Relaxed structures: Sc2Ir3Ga

Films of Sc2Ir3Ga with (10-10) faces were cut to different thicknesses. Each has the bulk's composition, and bare surfaces. Indices refer to the conventional cell of the ordered crystal (P-3m1). On the cubic axes of the simpler crystal in which Sc and Ga aren't told apart, (10-10) is of the type {211}. The in-plane lattice was held at the bulk's, and all atoms relaxed.

The (10-10) surface of Sc2Ir3Ga (P-3m1), 3.8 Å film, relaxed in r2SCAN:
12
Lattice="4.4414 0 0 0 10.8997 0 0 0 15.55" pbc="T T F"
Sc 0 8.51 5.572
Ir 0 6.214 6.543
Ga 0 3.655 6.744
Ir 2.221 8.144 7.209
Sc 2.221 0 7.775
Ir 0 1.356 7.766
Sc 2.221 5.45 7.775
Ir 0 9.544 7.784
Ir 2.221 2.756 8.341
Ga 0 7.245 8.806
Ir 0 4.685 9.007
Sc 0 2.39 9.978

The (10-10) surface of Sc2Ir3Ga (P-3m1), 3.8 Å film, relaxed in PBEsol:
12
Lattice="4.4163 0 0 0 10.8359 0 0 0 15.55" pbc="T T F"
Sc 0 8.48 5.571
Ir 0 6.218 6.571
Ga 0 3.64 6.697
Ir 2.208 8.086 7.191
Sc 2.208 0 7.775
Ir 0 1.358 7.76
Sc 2.208 5.418 7.775
Ir 0 9.478 7.79
Ir 2.208 2.75 8.359
Ga 0 7.196 8.853
Ir 0 4.618 8.979
Sc 0 2.356 9.979

The (10-10) surface of Sc2Ir3Ga (P-3m1), 7.6 Å film, relaxed in r2SCAN:
24
Lattice="4.4414 0 0 0 10.8997 0 0 0 19.375" pbc="T T F"
Sc 0 9.221 6.342
Ga 0 3.846 6.617
Ir 0 1.311 6.745
Ir 0 6.489 6.727
Sc 2.221 5.572 7.629
Ir 2.221 8.391 7.574
Sc 2.221 0.198 7.694
Ir 2.221 2.937 7.842
Ir 0 10.005 8.935
Ir 0 4.632 9.129
Ga 0 7.286 9.077
Sc 0 1.943 9.198
Ir 2.221 6.268 10.246
Sc 2.221 8.957 10.177
Ga 2.221 3.614 10.298
Ir 2.221 0.895 10.44
Ir 0 7.962 11.533
Sc 0 5.328 11.746
Sc 0 10.702 11.681
Ir 0 2.509 11.801
Ir 2.221 4.411 12.648
Ir 2.221 9.589 12.63
Ga 2.221 7.053 12.758
Sc 2.221 1.679 13.033

The (10-10) surface of Sc2Ir3Ga (P-3m1), 7.6 Å film, relaxed in PBEsol:
24
Lattice="4.4163 0 0 0 10.8359 0 0 0 19.375" pbc="T T F"
Sc 0 9.183 6.351
Ga 0 3.844 6.614
Ir 0 1.311 6.767
Ir 0 6.488 6.752
Sc 2.208 5.535 7.635
Ir 2.208 8.337 7.581
Sc 2.208 0.19 7.711
Ir 2.208 2.908 7.829
Ir 0 9.949 8.935
Ir 0 4.611 9.124
Ga 0 7.255 9.098
Sc 0 1.934 9.203
Sc 2.208 8.902 10.172
Ga 2.208 3.58 10.277
Ir 2.208 6.225 10.251
Ir 2.208 0.886 10.44
Ir 0 7.928 11.546
Sc 0 5.301 11.74
Sc 0 10.645 11.664
Ir 0 2.498 11.794
Ir 2.208 4.348 12.623
Ir 2.208 9.525 12.608
Ga 2.208 6.992 12.761
Sc 2.208 1.653 13.024

The (10-10) surface of Sc2Ir3Ga (P-3m1), 11.5 Å film, relaxed in r2SCAN:
36
Lattice="4.4414 0 0 0 10.8997 0 0 0 23.2" pbc="T T F"
Sc 0 9.139 6.39
Ga 0 3.758 6.585
Ir 0 1.159 6.702
Ir 0 6.35 6.768
Sc 2.221 0.141 7.639
Sc 2.221 5.512 7.649
Ir 2.221 8.313 7.673
Ir 2.221 2.897 7.791
Ir 0 10.017 8.969
Sc 0 1.947 9.079
Ir 0 4.613 9.115
Ga 0 7.315 9.059
Sc 2.221 9.035 10.232
Ir 2.221 0.959 10.339
Ga 2.221 3.669 10.321
Ir 2.221 6.345 10.298
Ir 0 8.149 11.539
Sc 0 0 11.6
Sc 0 5.45 11.6
Ir 0 2.751 11.661
Ir 2.221 4.555 12.902
Ga 2.221 7.231 12.879
Ir 2.221 9.941 12.861
Sc 2.221 1.864 12.968
Ga 0 3.585 14.141
Ir 0 6.287 14.085
Sc 0 8.953 14.121
Ir 0 0.883 14.231
Ir 2.221 8.003 15.409
Ir 2.221 2.587 15.527
Sc 2.221 5.387 15.551
Sc 2.221 10.759 15.561
Ir 0 4.55 16.432
Ir 0 9.741 16.498
Ga 0 7.142 16.615
Sc 0 1.761 16.81

The (10-10) surface of Sc2Ir3Ga (P-3m1), 11.5 Å film, relaxed in PBEsol:
36
Lattice="4.4163 0 0 0 10.8359 0 0 0 23.2" pbc="T T F"
Sc 0 9.104 6.409
Ga 0 3.757 6.596
Ir 0 1.176 6.732
Ir 0 6.36 6.795
Sc 2.208 0.142 7.668
Sc 2.208 5.479 7.661
Ir 2.208 8.268 7.689
Ir 2.208 2.872 7.799
Ir 0 9.965 8.977
Sc 0 1.943 9.094
Ir 0 4.598 9.12
Ga 0 7.286 9.084
Sc 2.208 8.988 10.237
Ir 2.208 0.951 10.344
Ga 2.208 3.647 10.325
Ir 2.208 6.311 10.304
Ir 0 8.104 11.544
Sc 0 0 11.6
Sc 0 5.418 11.6
Ir 0 2.732 11.656
Ir 2.208 4.525 12.896
Ga 2.208 7.189 12.875
Ir 2.208 9.885 12.856
Sc 2.208 1.848 12.963
Ga 0 3.55 14.116
Ir 0 6.238 14.08
Sc 0 8.892 14.106
Ir 0 0.871 14.223
Ir 2.208 7.964 15.401
Ir 2.208 2.567 15.511
Sc 2.208 5.357 15.539
Sc 2.208 10.694 15.532
Ir 0 4.476 16.405
Ir 0 9.66 16.468
Ga 0 7.079 16.604
Sc 0 1.731 16.791
